Relaxed structures: Ir3Rh on amorphous HfO2

The learned potential PET-MAD made the oxide and the electrode by melting and quenching. DFT then relaxed the atoms toward forces of 0.1 eV/Å.

A periodic stack of oxide and electrode (Hf42Ir65O84Rh21), relaxed in r2SCAN:
212
Lattice="10.5 0 0 0 10.5 0 0 0 26.9144" pbc="T T T"
O 8.995 3.002 0.044
Hf 5.513 0.08 0.24
Hf 6.93 6.939 0.807
O 6.956 9.113 0.771
O 1.302 2.138 0.978
O 0.215 7.623 1.07
O 5.644 5.522 1.387
O 0.719 4.636 1.524
O 9.031 0.632 1.584
O 3.463 4.217 1.591
O 3.303 6.774 1.656
O 4.546 9.476 1.695
O 1.875 9.838 1.713
Hf 10.323 9.477 1.935
O 6.068 1.028 2.074
O 8.488 6.285 2.104
Hf 10.44 6.169 2.455
Hf 2.004 3.236 2.563
Hf 3.163 8.525 2.738
O 6.43 7.56 2.789
Hf 6.776 9.55 2.861
Hf 4.447 5.415 2.998
O 8.768 8.7 2.971
Hf 9.131 1.702 3.345
O 2.944 1.598 3.377
O 1.136 7.553 3.477
O 0.058 0.144 3.618
Hf 4.936 1.604 3.612
O 0.284 2.981 3.647
O 5.338 3.634 3.68
O 8.035 3.211 4.144
Hf 7.998 7.035 4.141
O 4.088 7.132 4.11
O 7.847 0.43 4.193
O 2.795 4.465 4.152
O 5.21 10.17 4.185
O 9.617 5.58 4.277
O 2.456 9.46 4.577
O 6.377 5.89 4.895
Hf 1.479 0.747 4.997
O 7.184 8.733 5.056
Hf 6.455 3.799 5.406
Hf 9.72 3.82 5.367
O 9.635 7.97 5.384
O 9.88 1.623 5.497
Hf 1.19 8.027 5.459
O 5.753 1.821 5.563
Hf 9.076 9.95 5.597
O 2.53 2.128 5.995
Hf 4.644 6.787 6.004
Hf 2.738 4.039 6.145
Hf 6.056 10.216 6.066
O 2.567 6.627 6.21
O 0.605 9.88 6.24
O 0.816 4.438 6.348
O 4.716 4.633 6.422
O 8.132 4.262 6.523
O 4.893 8.652 6.573
O 7.801 10.319 7.042
Rh 0.909 6.04 7.694
Ir 8.604 5.712 7.983
Rh 5.809 5.448 8.32
Rh 4.361 9.113 8.515
Ir 1.947 10.284 9.146
Ir 9.4 2.159 9.327
Ir 2.173 7.644 9.292
Ir 4.305 0.989 9.435
Rh 6.8 1.794 9.433
Ir 2.253 2.418 9.364
Ir 2.606 5.004 9.433
Ir 9.947 7.333 9.421
Ir 10.429 4.535 9.547
Rh 6.965 9.605 9.527
Ir 9.766 9.974 9.499
Ir 7.259 6.963 9.727
Ir 4.722 3.468 9.837
Rh 7.711 4.218 9.87
Ir 4.596 6.951 9.993
Ir 3.576 9.388 10.909
Ir 0.64 1.111 11.014
Ir 0.908 8.855 11.222
Ir 8.374 0.743 11.315
Ir 1.204 6.192 11.33
Ir 5.759 0.471 11.486
Rh 8.69 8.581 11.454
Ir 1.557 3.542 11.57
Ir 9.041 5.97 11.557
Ir 9.357 3.225 11.687
Rh 6.013 8.339 11.677
Ir 6.585 2.961 11.822
Ir 3.725 5.072 11.789
Ir 6.329 5.627 11.787
Ir 3.968 2.412 12.275
Ir 3.193 7.443 12.364
Ir 2.124 0.127 12.83
Ir 10.02 10.214 13.129
Ir 10.434 7.53 13.319
Ir 0.134 4.815 13.431
Ir 4.504 9.807 13.416
Ir 7.997 4.516 13.53
Ir 7.626 7.211 13.517
Ir 7.356 9.872 13.495
Rh 0.635 2.178 13.644
Ir 8.403 1.794 13.791
Ir 5.352 4.155 13.765
Ir 5.785 1.482 14.016
Rh 2.64 4.086 14.016
Ir 3.984 6.277 14.457
Ir 2.359 8.481 14.504
Ir 3.216 1.583 14.619
Ir 5.619 8.271 15.015
Rh 1.046 0.09 15.242
Ir 9.246 6.031 15.344
Ir 1.453 6.182 15.337
Ir 9.631 3.418 15.467
Ir 6.537 5.865 15.544
Ir 6.991 3.163 15.597
Ir 8.877 0.002 15.676
Ir 10.43 8.345 15.801
Ir 7.892 8.129 16.086
Ir 3.938 10.006 16.065
Ir 1.435 2.335 16.328
Rh 4.546 4.351 16.328
Ir 6.239 0.746 16.765
Ir 4.249 6.872 16.897
Ir 4 2.045 17.085
Ir 2.059 4.572 17.094
Ir 2.216 8.395 17.174
Ir 8.51 1.972 17.342
Ir 8.248 4.646 17.474
Rh 10.451 5.976 17.625
Rh 5.895 8.729 17.634
Rh 0.125 0.527 17.713
Ir 6.225 3.071 18.051
Rh 8.226 9.909 18.136
Rh 0.008 3.35 18.231
Rh 6.002 5.677 18.256
Ir 10.314 8.474 18.379
Ir 8.109 7.156 18.474
Ir 4.334 0.036 18.709
Rh 2.164 1.786 18.768
Rh 3.444 5.462 18.9
Ir 3.89 8.043 19.216
Ir 1.877 9.685 19.34
Rh 1.542 7.044 19.596
O 6.537 2.619 20.03
O 8.268 10.299 20.23
Hf 4.466 3.07 20.268
Hf 6.479 0.638 20.546
O 0.474 5.461 20.504
O 7.709 7.183 20.573
O 2.677 2.039 20.791
Hf 1.187 3.542 20.824
O 3.097 4.562 20.807
O 4.822 7.228 20.877
Hf 10.097 0.052 21.041
O 10.359 2.033 21.419
Hf 9.326 6.261 21.441
O 1.667 10.144 21.457
O 5.561 4.42 21.574
O 5.374 9.78 21.598
O 4.987 1.753 21.713
O 8.607 4.429 21.693
O 10.047 8.472 21.785
Hf 6.43 7.981 21.985
Hf 3.525 0.379 22.093
O 7.467 1.434 22.242
Hf 4.199 5.756 22.212
Hf 7.063 3.411 22.372
Hf 1.557 8.26 22.402
O 2.402 6.48 22.719
O 1.268 3.553 22.854
O 7.402 9.447 22.987
O 9.972 0.19 23.091
O 10.469 6.13 23.221
O 8.125 7.017 23.153
O 3.285 9.073 23.177
O 5.238 7.117 23.429
Hf 10.341 2.162 23.58
O 3.095 1.379 23.731
O 3.671 4.449 23.722
Hf 9.187 8.809 23.802
Hf 6.963 0.597 24.137
O 7.454 4.47 24.089
Hf 1.628 5.132 24.142
O 5.879 2.43 24.216
O 0.775 8.583 24.181
O 8.493 2.055 24.525
O 10.18 3.972 24.674
Hf 8.984 5.787 24.704
Hf 3.947 2.779 24.884
Hf 4.179 8.251 24.907
O 5.436 9.869 25.156
O 8.386 10.086 25.194
O 0.518 1.61 25.523
O 2.766 6.651 25.472
O 9.322 7.652 25.482
Hf 7.125 3.502 25.823
O 2.355 3.888 25.805
O 0.44 5.772 25.914
O 2.641 9.155 26.047
Hf 0.892 7.801 26.075
O 5.168 4.003 26.168
O 5.232 7.136 26.345
O 6.939 1.371 26.382
O 7.766 5.466 26.398
Hf 9.106 0.964 26.453
O 3.832 1.258 26.554
Hf 0.421 3.654 26.632
Hf 1.976 0.425 26.847
O 0.075 9.918 26.799
Hf 3.987 5.548 26.91

A periodic stack of oxide and electrode (Hf42Ir65O84Rh21), relaxed in r2SCAN:
212
Lattice="10.5 0 0 0 10.5 0 0 0 26.7366" pbc="T T T"
O 0.281 1.02 0.074
Hf 4.981 3.279 0.228
O 6.229 8.995 0.202
Hf 6.973 0.365 0.26
O 4.231 1.28 0.335
O 8.851 8.149 0.259
O 6.755 2.296 0.816
O 0.558 5.944 0.919
Hf 2.1 7.505 0.897
O 3.38 9.162 1.126
O 8.594 0.129 1.419
O 3.64 3.304 1.687
O 6.522 6.957 1.795
O 1.955 0.933 1.865
O 9.317 3.443 1.89
O 3.718 6.67 1.914
Hf 5.096 8.471 1.89
Hf 10.223 1.441 1.979
O 5.771 4.365 1.961
Hf 9.437 8.664 2.143
O 5.727 10.452 2.224
O 0.994 8.294 2.349
Hf 3.84 1.308 2.411
Hf 10.277 5.078 2.654
O 9.076 6.692 2.711
Hf 7.267 3.237 2.774
Hf 3.96 4.954 2.914
O 1.84 4.792 3.009
O 10.305 10.319 3.203
O 7.85 8.817 3.364
O 8.402 1.65 3.624
O 0.417 2.354 3.748
O 5.824 1.996 3.752
Hf 7.118 6.747 3.785
Hf 7.058 0.127 3.905
O 7.969 4.754 3.946
O 5.425 8.187 3.917
O 3.419 10.469 3.976
O 3.355 2.621 4.097
Hf 1.508 9.486 4.08
O 5.282 5.51 4.359
O 0.24 7.916 4.698
Hf 1.707 3.558 4.777
O 0.117 5.017 4.818
O 2.709 8.032 5.008
Hf 9.866 1.417 5.296
O 5.793 10.457 5.433
Hf 4.386 1.443 5.484
O 2.844 5.127 5.541
O 7.994 7.182 5.566
O 8.418 10.378 5.592
Hf 4.459 8.812 5.654
O 0.513 10.204 5.691
Hf 1.415 6.593 5.76
Hf 8.788 5.012 6.091
O 1.083 2.349 6.214
O 8.895 2.957 6.151
Hf 9.511 8.642 6.17
O 6.793 4.809 6.443
Hf 4.858 5.123 6.438
O 3.419 10.454 6.461
O 4.402 3.075 6.595
O 10.113 6.603 6.722
O 4.899 7.174 6.675
Rh 7.405 7.679 7.715
Ir 8.047 0.026 7.753
Ir 1.016 2.604 8.213
Ir 8.516 2.546 8.3
Rh 0.888 6.879 8.37
Rh 3.639 7.37 8.43
Ir 3.787 10.241 8.425
Rh 7.399 5.033 8.458
Ir 3.824 2.691 8.604
Ir 10.075 4.637 8.858
Ir 9.605 8.761 8.921
Ir 6.167 9.511 9.053
Ir 10.192 0.7 9.248
Ir 4.655 5.1 9.356
Rh 2.111 4.629 9.534
Ir 1.649 9.285 9.536
Ir 6.231 2.938 9.687
Ir 6.182 7.02 9.884
Ir 2.29 1.253 10.002
Ir 8.723 6.587 10.041
Ir 7.721 0.843 10.223
Ir 4.841 0.876 10.437
Ir 2.271 6.94 10.546
Ir 8.414 3.947 10.623
Ir 4.241 8.691 10.613
Ir 0.448 2.923 10.763
Ir 7.907 8.89 11.065
Ir 4.163 3.28 11.207
Ir 0.137 5.448 11.399
Ir 0.034 8.138 11.393
Ir 0.564 0.233 11.614
Ir 6.08 4.965 11.619
Ir 9.063 1.893 12.246
Ir 6.49 2.338 12.346
Rh 2.588 4.919 12.28
Ir 5.999 10.139 12.322
Ir 3.124 10.229 12.255
Rh 2.165 2.167 12.537
Ir 5.983 7.507 12.492
Ir 8.655 6.893 12.696
Ir 3.156 7.475 12.876
Ir 9.109 9.832 13.14
Ir 8.26 4.382 13.177
Rh 0.312 3.912 13.633
Ir 0.684 6.655 13.602
Ir 1.091 9.19 13.645
Ir 4.816 5.595 13.843
Ir 4.032 3.107 13.979
Ir 0.299 1.177 14.128
Ir 4.614 9.061 14.268
Ir 5.745 0.969 14.482
Rh 7.11 9.078 14.603
Ir 2.828 0.525 14.692
Rh 8.305 1.508 14.698
Ir 7.199 6.29 14.711
Ir 6.521 3.499 14.838
Ir 2.39 5.112 14.846
Ir 9.462 8.038 15.121
Ir 2.543 7.925 15.459
Rh 1.775 2.792 15.623
Ir 9.075 4.197 15.653
Ir 5.03 7.183 16.128
Ir 4.505 4.439 16.239
Rh 0.492 6.178 16.165
Ir 0.623 9.854 16.157
Ir 4.296 1.854 16.483
Ir 8.544 10.101 16.6
Ir 10.115 1.727 16.662
Ir 4.223 9.737 16.689
Ir 6.801 1.468 16.827
Ir 7.477 7.667 16.908
Rh 6.789 5.125 17.076
Ir 2.845 6.17 17.306
Rh 2.289 0.863 17.544
Rh 0.4 3.952 17.57
Ir 9.06 5.825 17.825
Ir 9.984 8.167 17.777
Ir 8.349 3.212 17.922
Rh 2.889 3.543 17.949
Ir 2.059 8.699 17.989
Rh 6.365 9.627 18.015
Rh 5.586 3.08 18.412
Ir 4.423 7.98 18.609
Rh 0.146 10.463 18.644
Rh 4.767 5.434 18.757
Rh 0.93 6.312 18.865
O 8.786 2.146 19.655
O 6.577 10.249 19.944
Hf 7.902 4.984 20.167
Hf 3.046 1.738 20.252
O 4.993 2.406 20.308
O 1.364 2.715 20.329
Hf 7.026 1.649 20.528
O 4.208 7.886 20.695
O 0.092 0.225 20.836
O 4.425 5.2 20.801
O 1.543 5.889 20.867
O 7.092 6.58 20.91
O 3.397 10.497 21.031
O 9.621 4.396 21.139
Hf 10.174 2.277 21.189
Hf 5.124 9.632 21.181
O 6.927 3.655 21.318
O 9.49 7.495 21.573
Hf 3.216 6.546 21.747
Hf 4.989 3.724 22.043
O 8.425 1.438 22.11
Hf 10.4 9.246 22.107
O 5.94 0.857 22.196
Hf 0.005 5.869 22.192
O 3.308 2.552 22.297
O 1.496 7.968 22.458
Hf 7.547 7.347 22.663
O 5.875 8.685 22.851
O 0.496 2.394 23.097
O 3.541 4.885 23.12
O 8.601 9.181 23.114
O 8.64 5.676 23.271
O 6.041 5.741 23.508
Hf 7.171 1.336 23.725
O 1.052 5.084 23.718
O 3.715 7.407 23.689
O 6.056 3.052 23.847
Hf 2.235 3.286 23.886
O 0.383 9.916 24.028
Hf 7.49 4.51 24.448
O 8.528 2.785 24.52
Hf 1.928 8.244 24.468
O 10.439 7.331 24.605
Hf 4.393 5.699 24.812
O 7.413 7.884 24.849
Hf 5.26 8.888 24.805
O 2.04 1.585 25.033
Hf 10.31 1.765 24.968
O 6.051 0.257 25.067
Hf 9.263 8.943 25.085
O 3.385 9.605 25.072
O 8.543 0.398 25.382
O 3.636 3.911 25.512
O 0.428 3.566 25.625
Hf 0.196 5.523 25.675
O 2.274 6.574 25.744
O 6.092 4.896 26.01
O 8.614 5.496 25.972
O 5.083 7.201 25.978
O 1.226 8.968 26.377
Hf 2.33 0.303 26.561
Hf 7.133 6.858 26.615

A periodic stack of oxide and electrode (Hf42Ir65O84Rh21), relaxed in r2SCAN:
212
Lattice="10.5 0 0 0 10.5 0 0 0 26.3568" pbc="T T T"
Hf 2.967 6.842 0.019
O 0.715 0.398 0.087
Hf 2.521 9.963 0.115
O 6.074 0.902 0.208
Hf 1.11 4.228 0.365
Hf 5.914 9.466 0.804
O 7.995 2.373 1.06
O 6.887 5.304 1.222
O 9.303 6.324 1.232
O 4.621 2.822 1.335
O 1.5 6.079 1.322
O 7.034 7.845 1.347
Hf 9.725 0.93 1.38
O 10.118 3.479 1.363
O 3.482 0.379 1.59
O 4.079 6.212 1.684
O 2.044 8.658 1.688
O 2.308 3.803 2.045
Hf 6.215 1.799 2.112
Hf 8.497 4.413 2.127
O 9.719 9.449 2.066
Hf 0.177 7.598 2.152
O 4.831 8.654 2.29
O 6.992 10.4 2.346
O 1.044 1.276 2.492
Hf 5.831 6.807 2.607
Hf 3.082 2.029 2.688
Hf 2.757 5.431 3.23
O 7.357 3.051 3.335
O 9.173 1.081 3.421
Hf 3.16 8.678 3.441
O 4.862 1.437 3.649
O 1.614 7.177 3.709
Hf 8.327 9.565 3.744
O 9.347 5.069 3.836
O 6.715 5.465 3.872
O 9.597 7.795 3.963
O 7.056 7.991 4.063
O 4.111 4.141 4.222
O 4.188 6.931 4.178
Hf 0.562 0.918 4.395
O 1.637 9.685 4.435
O 2.278 1.992 4.606
O 1.587 4.676 4.75
O 4.416 9.48 4.906
O 7.214 0.4 5.002
Hf 8.059 2.228 4.995
Hf 8.186 6.498 4.965
O 10.032 2.423 5.419
O 9.775 9.906 5.403
Hf 5.752 4.577 5.485
Hf 5.243 0.736 5.594
Hf 0.608 8.271 5.651
O 6.22 2.661 5.763
Hf 10.344 4.422 5.756
Hf 2.855 3.476 5.973
O 8.182 4.407 5.997
O 10.098 6.482 6.039
Hf 4.614 7.845 6.131
O 6.341 6.506 6.165
O 2.595 7.955 6.333
O 3.889 1.871 6.651
O 4.11 4.934 6.654
O 1.245 3.69 7.123
Ir 8.47 9.356 7.435
Ir 5.44 9.682 7.908
Rh 0.286 5.938 8.041
Ir 8.605 4.394 8.237
Rh 6.471 5.968 8.236
Ir 2.817 9.025 8.226
Ir 7.21 1.006 8.418
Ir 0.179 8.675 8.545
Ir 4.552 1.533 8.608
Ir 9.716 0.578 8.848
Rh 4.135 4.989 8.806
Ir 0.358 2.921 8.916
Ir 6.267 3.444 8.888
Ir 8.656 7.025 8.881
Ir 1.887 0.85 9.055
Rh 4.694 7.528 9.167
Rh 7.185 9.041 9.54
Ir 2.162 6.935 9.567
Ir 2.788 3.09 9.856
Ir 8.501 2.579 10.214
Ir 4.37 9.961 10.311
Ir 0.882 4.92 10.433
Rh 1.654 9.325 10.63
Ir 6.078 1.525 10.745
Ir 8.709 5.067 10.748
Ir 6.005 5.299 10.681
Ir 10.341 7.291 10.957
Rh 9.256 9.619 11.088
Ir 0.192 1.374 11.187
Ir 3.398 5.351 11.269
Ir 7.668 7.35 11.358
Ir 2.716 1.036 11.599
Ir 4.826 7.591 11.761
Ir 6.512 9.648 11.978
Rh 4.461 3.038 12.151
Ir 1.85 3.335 12.306
Rh 2.199 7.489 12.26
Ir 7.059 3.497 12.38
Rh 8.373 1.085 12.459
Ir 9.727 3.406 12.523
Ir 0.356 5.725 12.951
Ir 4.07 9.888 12.98
Ir 5.29 5.402 13.24
Rh 1.037 10.07 13.174
Ir 9.48 8.126 13.303
Ir 5.958 1.235 13.382
Ir 8.234 5.751 13.525
Ir 6.484 7.711 13.768
Ir 2.733 5.254 13.918
Rh 3.167 1.586 14.149
Ir 3.935 7.613 14.252
Ir 7.77 9.903 14.408
Ir 9.937 1.319 14.54
Ir 5.372 3.314 14.695
Ir 0.854 3.491 14.698
Ir 1.309 7.45 14.711
Rh 8.511 3.584 14.855
Ir 10.292 9.436 15.398
Ir 2.557 9.659 15.481
Rh 5.108 10.431 15.476
Ir 6.426 5.55 15.597
Ir 10.041 5.648 15.585
Ir 8.239 7.543 15.668
Rh 7.255 1.626 15.818
Ir 3.176 3.561 15.96
Ir 3.35 6.207 16.325
Ir 5.529 7.908 16.28
Ir 1.555 1.555 16.364
Rh 9.967 3.181 17.038
Ir 9.466 0.709 17.141
Ir 7.241 9.876 17.076
Ir 5.142 2.252 17.151
Ir 0.993 7.219 17.284
Ir 7.496 4.014 17.35
Ir 1.403 4.797 17.389
Ir 3.587 0.364 17.595
Ir 4.971 4.754 17.605
Rh 3.238 8.329 17.747
Ir 1.145 9.852 17.693
Ir 9.334 8.494 17.776
Rh 6.97 6.551 17.949
Ir 9.467 5.568 18.009
Ir 7.36 1.699 18.398
Rh 2.875 2.855 18.4
Rh 5.565 8.963 18.601
Rh 8.631 10.274 19.468
O 3.928 7.576 19.646
O 1.015 9.949 19.801
O 1.097 6.721 19.929
O 1.288 2.829 20.019
Hf 4.864 1.729 20.095
O 4.107 3.54 20.065
O 6.666 6.305 20.082
O 6.88 2.579 20.21
O 9.496 4.896 20.207
Hf 0.995 4.8 20.481
Hf 4.51 5.645 20.461
O 5.738 9.797 20.624
Hf 7.621 4.572 20.704
Hf 0.301 8.249 20.726
Hf 0.993 1.149 20.898
O 8.821 8.64 20.888
O 3.247 0.664 20.997
Hf 6.909 8.135 21.045
Hf 3.818 9.062 21.08
O 9.448 1.018 21.199
O 2.821 5.379 21.554
O 5.721 4.738 21.837
Hf 7.558 1.474 21.9
O 4.97 7.425 21.915
O 1.944 8.874 21.89
O 5.414 1.613 22.113
O 8.051 5.805 22.397
O 7.898 3.288 22.49
O 0.58 4.655 22.512
O 0.072 7.369 22.662
O 1.552 1.633 22.782
O 7.018 8.584 22.998
O 4.322 9.67 23.04
Hf 3.656 1.168 23.153
O 3.584 3.362 23.616
Hf 6.65 4.697 23.637
Hf 2.41 5.002 23.558
O 7.54 0.678 23.738
Hf 9.687 5.801 23.654
Hf 1.303 8.541 23.832
O 10.241 9.947 23.845
Hf 5.177 8.073 23.961
O 3.059 6.976 24.07
Hf 8.37 9.379 24.421
O 2.205 10.267 24.395
Hf 0.626 1.293 24.602
O 5.928 6.249 24.699
O 8.274 4.991 24.941
O 0.764 5.304 24.945
O 9.073 7.478 24.876
O 9.521 2.307 25.012
O 6.088 3.219 24.958
O 4.023 1.165 25.109
O 6.663 8.629 25.415
Hf 7.595 1.844 25.466
O 1.875 2.666 25.688
Hf 4.135 3.02 25.702
O 3.186 4.922 25.727
O 1.455 8.137 25.783
O 4.171 8.594 25.977
O 8.542 0.031 26.118
Hf 7.66 6.627 26.165

A periodic stack of oxide and electrode (Hf42Ir65O84Rh21), relaxed in r2SCAN:
212
Lattice="10.5 0 0 0 10.5 0 0 0 26.4514" pbc="T T T"
Hf 5.413 4.404 0.101
O 8.946 8.303 0.159
O 9.344 0.258 0.276
O 4.572 0.36 0.371
Hf 2.963 7.171 0.414
Hf 2.962 1.845 0.494
Hf 7.216 7.219 0.708
O 1.008 1.302 0.816
O 8.706 2.824 1.106
O 8.939 5.908 1.058
O 7.018 10.2 1.208
O 1.238 6.347 1.434
O 3.88 5.63 1.467
O 3.011 8.8 1.648
O 5.322 2.839 1.681
O 6.639 5.295 1.81
O 5.487 7.761 1.782
Hf 7.085 1.739 1.853
O 0.525 9.394 1.905
O 2.768 3.323 1.987
Hf 4.941 9.753 1.973
Hf 9.036 9.502 2.078
Hf 8.718 4.454 2.383
O 3.21 0.846 2.495
O 7.959 7.873 2.65
O 0.136 3.768 2.746
Hf 1.927 5.035 2.75
O 8.531 0.648 3.079
Hf 5.194 5.895 3.069
Hf 1.991 9.888 3.224
O 5.713 0.863 3.264
O 7.48 3.101 3.284
Hf 4.159 2.532 3.421
O 4.205 9.45 3.938
O 3.289 6.151 3.994
O 0.862 0.794 4.172
O 5.36 4.164 4.247
O 8.388 5.394 4.309
O 9.579 8.985 4.304
Hf 0.604 2.712 4.447
O 2.542 3.574 4.437
O 0.757 5.498 4.413
O 5.788 7.139 4.57
Hf 7.77 7.698 4.607
O 1.922 8.634 4.901
O 9.226 2.476 5.039
Hf 8.802 0.45 5.097
Hf 7.138 3.421 5.24
Hf 3.873 7.866 5.24
O 7.203 9.523 5.155
Hf 5.437 0.161 5.321
O 4.18 1.696 5.324
O 7.027 1.477 5.668
Hf 9.774 5.301 5.923
Hf 2.312 5.003 5.958
Hf 0.214 8.478 6.024
O 8.963 7.263 6.207
O 0.637 3.777 6.262
O 4.622 9.202 6.504
O 0.875 6.47 6.582
O 3.564 6.482 6.608
O 10.067 10.27 6.565
O 8.204 4.294 6.701
Rh 4.163 1.818 7.537
Rh 5.572 3.901 8.24
Ir 3.031 3.926 8.452
Ir 8.604 7.482 8.45
Ir 4.802 9.946 8.473
Ir 6.572 1.48 8.606
Ir 8.305 3.591 8.64
Ir 3.261 6.522 8.606
Ir 0.716 7.137 8.559
Ir 10.429 9.686 8.71
Ir 2.137 0.991 9.13
Ir 2.414 8.99 9.08
Ir 9.042 1.238 9.243
Rh 0.401 3.136 9.16
Ir 7.345 9.486 9.242
Ir 5.466 7.513 9.342
Ir 9.674 5.453 9.676
Ir 7.061 5.649 9.675
Ir 4.55 1.388 10.195
Rh 4.556 5.144 10.407
Ir 1.702 5.359 10.381
Ir 6.482 3.325 10.605
Ir 2.573 2.925 10.725
Ir 0.67 8.094 10.892
Rh 8.477 7.43 11.026
Ir 5.234 9.487 11.02
Ir 7.144 0.852 11.144
Ir 3.41 7.539 11.074
Ir 9.3 9.915 11.058
Rh 9.097 3.091 11.206
Ir 0.569 1.332 11.275
Ir 2.458 9.89 11.606
Ir 5.893 7.021 11.926
Ir 7.754 5.142 12.238
Ir 10.268 5.953 12.287
Rh 4.571 3.103 12.395
Rh 1.016 3.639 12.575
Ir 3.085 5.354 12.579
Rh 7.193 9.286 12.88
Ir 5.199 0.706 12.994
Ir 2.567 1.5 12.98
Ir 7.173 2.666 13.065
Ir 9.241 0.83 13.201
Rh 1.821 7.651 13.214
Ir 9.685 8.445 13.167
Rh 4.316 8.716 13.534
Rh 5.584 4.978 13.701
Ir 9.279 3.801 13.942
Rh 1.071 10.159 14.181
Rh 3.107 3.671 14.541
Ir 8.767 6.284 14.502
Ir 6.281 7.263 14.5
Ir 1.056 5.475 14.571
Rh 0.677 2.159 14.704
Ir 7.101 0.648 14.824
Ir 3.629 6.363 14.9
Ir 3.614 0.374 15.064
Ir 5.484 2.735 15.061
Ir 8.236 8.8 15.317
Ir 0.179 7.871 15.457
Ir 2.632 8.571 15.624
Ir 9.627 0.486 15.901
Ir 6.918 4.974 16.01
Ir 5.626 9.287 16.003
Ir 8.185 2.622 16.154
Ir 9.754 4.625 16.376
Ir 1.659 3.733 16.613
Ir 4.188 4.67 16.806
Ir 3.762 2.092 16.89
Ir 1.484 0.873 17
Ir 1.872 6.432 16.995
Rh 7.114 7.376 17.185
Ir 4.327 7.327 17.344
Ir 6.792 0.623 17.419
Ir 6.104 3.034 17.642
Rh 3.532 9.912 17.642
Rh 9.675 6.874 17.674
Ir 0.955 8.843 17.69
Ir 8.779 9.38 17.698
Ir 10.206 2.501 17.924
Ir 5.958 5.517 18.43
Rh 8.287 4.42 18.481
Ir 5.794 9.101 18.625
Ir 0.516 4.804 18.668
Rh 4.706 1.2 19.016
Rh 2.293 2.659 19.026
O 9.72 1.366 19.592
Hf 3.539 5.78 19.742
O 0.597 8.985 19.75
Hf 1.077 0.403 19.944
Hf 7.683 1.673 20.207
O 1.402 5.707 20.302
O 7.816 3.689 20.393
O 5.542 5.589 20.413
O 3.297 7.577 20.371
Hf 10.367 7.169 20.53
O 3.147 3.817 20.63
O 5.688 8.992 20.669
O 5.715 1.469 20.759
O 8.333 7.417 20.859
O 2.894 0.182 21.173
O 8.273 10.366 21.167
Hf 7.485 5.485 21.339
Hf 1.092 3.917 21.447
O 9.674 5.39 21.618
Hf 4.075 2.17 21.667
Hf 3.861 8.818 21.743
O 0.487 0.509 21.89
Hf 7.248 8.784 21.951
O 0.696 7.767 22.145
O 7.68 1.939 22.302
O 10.219 2.986 22.681
O 6.721 6.848 22.739
O 2.305 2.648 22.774
Hf 9.26 0.85 22.874
O 5.036 3.301 22.989
O 1.509 5.104 23.043
O 3.663 6.976 22.964
O 7.681 4.458 23.218
O 5.402 8.982 23.214
Hf 1.96 0.606 23.344
O 4.038 0.852 23.355
O 2.529 9.176 23.373
Hf 9.608 4.724 23.587
O 8.351 9.6 23.615
Hf 1.726 7.232 23.707
Hf 6.705 2.664 23.931
O 10.102 6.606 24.271
Hf 5.38 7.008 24.26
Hf 2.793 4.087 24.442
O 0.23 0.404 24.504
O 8.666 1.795 24.689
O 6.297 0.717 24.792
Hf 4.567 10.098 24.855
O 4.377 5.335 24.964
O 1.956 5.792 25.448
O 2.567 0.245 25.456
O 1.568 2.888 25.486
O 3.991 8.112 25.457
Hf 7.801 10.046 25.492
O 9.939 4.363 25.589
O 6.465 8.553 25.584
O 4.037 3.044 25.759
O 6.764 3.287 25.808
O 6.53 6.025 25.752
O 1.25 8.092 25.778
Hf 10.069 2.349 26.085
Hf 10.422 6.365 26.215
Hf 0.788 10.013 26.285
